Relaxed structures: Pnma TiB(101) on Cmcm DyCl3(001)

4 cells of TiB(101) on 4 of DyCl3(001), with [10-1] along [100]; the film is strained by −0.8% and −3.2% in the plane and +0.9% along its normal. The learned potential PET-MAD placed the film on the substrate, for up to three pairs of terminations. DFT then relaxed up to 6 Å on each side of the interface, with the rest of the substrate held and the rest of the film rigid, and the same atoms of each slab alone.

The strained slab of Pnma TiB(101) alone (64 B and 64 Ti atoms), relaxed in r2SCAN+rVV10:
128
Lattice="-7.5538 0 0 0 -11.7985 0 0 0 26.88" pbc="T T F"
Ti -1.437 -8.914 6.531
Ti -1.437 -5.965 6.531
Ti -1.437 -3.015 6.531
Ti -1.437 -0.065 6.531
B -3.021 -10.389 6.88
B -3.021 -7.439 6.88
B -3.021 -4.49 6.88
B -3.021 -1.54 6.88
B -6.73 -8.914 7.187
B -6.73 -5.965 7.187
B -6.73 -3.015 7.187
B -6.73 -0.065 7.187
B -7.495 -10.389 7.465
B -7.495 -7.439 7.465
B -7.495 -4.49 7.465
B -7.495 -1.54 7.465
B -3.396 -8.914 7.618
B -3.396 -5.965 7.618
B -3.396 -3.015 7.618
B -3.396 -0.065 7.618
Ti -5.177 -10.389 7.83
Ti -5.177 -7.439 7.83
Ti -5.177 -4.49 7.83
Ti -5.177 -1.54 7.83
Ti -2.082 -10.389 8.937
Ti -2.082 -7.439 8.937
Ti -2.082 -4.489 8.937
Ti -2.082 -1.54 8.937
Ti -7.3 -8.915 9.325
Ti -7.3 -5.965 9.325
Ti -7.3 -3.015 9.325
Ti -7.3 -0.066 9.325
Ti -4.178 -8.915 10.136
Ti -4.178 -5.965 10.136
Ti -4.178 -3.015 10.136
Ti -4.178 -0.066 10.136
B -5.93 -10.39 10.442
B -5.93 -7.44 10.442
B -5.93 -4.491 10.442
B -5.93 -1.541 10.442
B -1.88 -8.913 10.7
B -1.88 -5.963 10.7
B -1.88 -3.014 10.7
B -1.88 -0.064 10.7
B -2.709 -10.388 11.198
B -2.709 -7.439 11.198
B -2.709 -4.489 11.198
B -2.709 -1.539 11.198
B -6.163 -8.916 11.379
B -6.163 -5.966 11.379
B -6.163 -3.016 11.379
B -6.163 -0.067 11.379
Ti -0.382 -10.387 11.665
Ti -0.382 -7.437 11.665
Ti -0.382 -4.488 11.665
Ti -0.382 -1.538 11.665
Ti -4.828 -10.395 12.557
Ti -4.828 -7.445 12.557
Ti -4.828 -4.496 12.557
Ti -4.828 -1.546 12.557
Ti -2.439 -8.911 12.966
Ti -2.439 -5.962 12.966
Ti -2.439 -3.012 12.966
Ti -2.439 -0.062 12.966
Ti -6.883 -8.919 13.858
Ti -6.883 -5.969 13.858
Ti -6.883 -3.02 13.858
Ti -6.883 -0.07 13.858
B -1.084 -10.39 14.127
B -1.084 -7.44 14.127
B -1.084 -4.49 14.127
B -1.084 -1.541 14.127
B -4.568 -8.917 14.346
B -4.568 -5.967 14.346
B -4.568 -3.018 14.346
B -4.568 -0.068 14.346
B -5.4 -10.389 14.858
B -5.4 -7.439 14.858
B -5.4 -4.49 14.858
B -5.4 -1.54 14.858
B -1.33 -8.914 15.067
B -1.33 -5.965 15.067
B -1.33 -3.015 15.067
B -1.33 -0.065 15.067
Ti -3.086 -10.39 15.325
Ti -3.086 -7.441 15.325
Ti -3.086 -4.491 15.325
Ti -3.086 -1.541 15.325
Ti -7.527 -10.389 16.222
Ti -7.527 -7.439 16.222
Ti -7.527 -4.49 16.222
Ti -7.527 -1.54 16.222
Ti -5.157 -8.915 16.638
Ti -5.157 -5.965 16.638
Ti -5.157 -3.016 16.638
Ti -5.157 -0.066 16.638
Ti -2.017 -8.915 17.508
Ti -2.017 -5.965 17.508
Ti -2.017 -3.015 17.508
Ti -2.017 -0.066 17.508
B -3.773 -10.389 17.76
B -3.773 -7.439 17.76
B -3.773 -4.489 17.76
B -3.773 -1.54 17.76
B -7.253 -8.915 18.005
B -7.253 -5.966 18.005
B -7.253 -3.016 18.005
B -7.253 -0.067 18.005
B -0.545 -10.39 18.517
B -0.545 -7.44 18.517
B -0.545 -4.49 18.517
B -0.545 -1.541 18.517
B -4.009 -8.914 18.683
B -4.009 -5.964 18.683
B -4.009 -3.015 18.683
B -4.009 -0.065 18.683
Ti -5.76 -10.39 19.001
Ti -5.76 -7.44 19.001
Ti -5.76 -4.491 19.001
Ti -5.76 -1.541 19.001
Ti -2.645 -10.389 19.808
Ti -2.645 -7.439 19.808
Ti -2.645 -4.49 19.808
Ti -2.645 -1.54 19.808
Ti -0.33 -8.914 20.278
Ti -0.33 -5.965 20.278
Ti -0.33 -3.015 20.278
Ti -0.33 -0.065 20.278
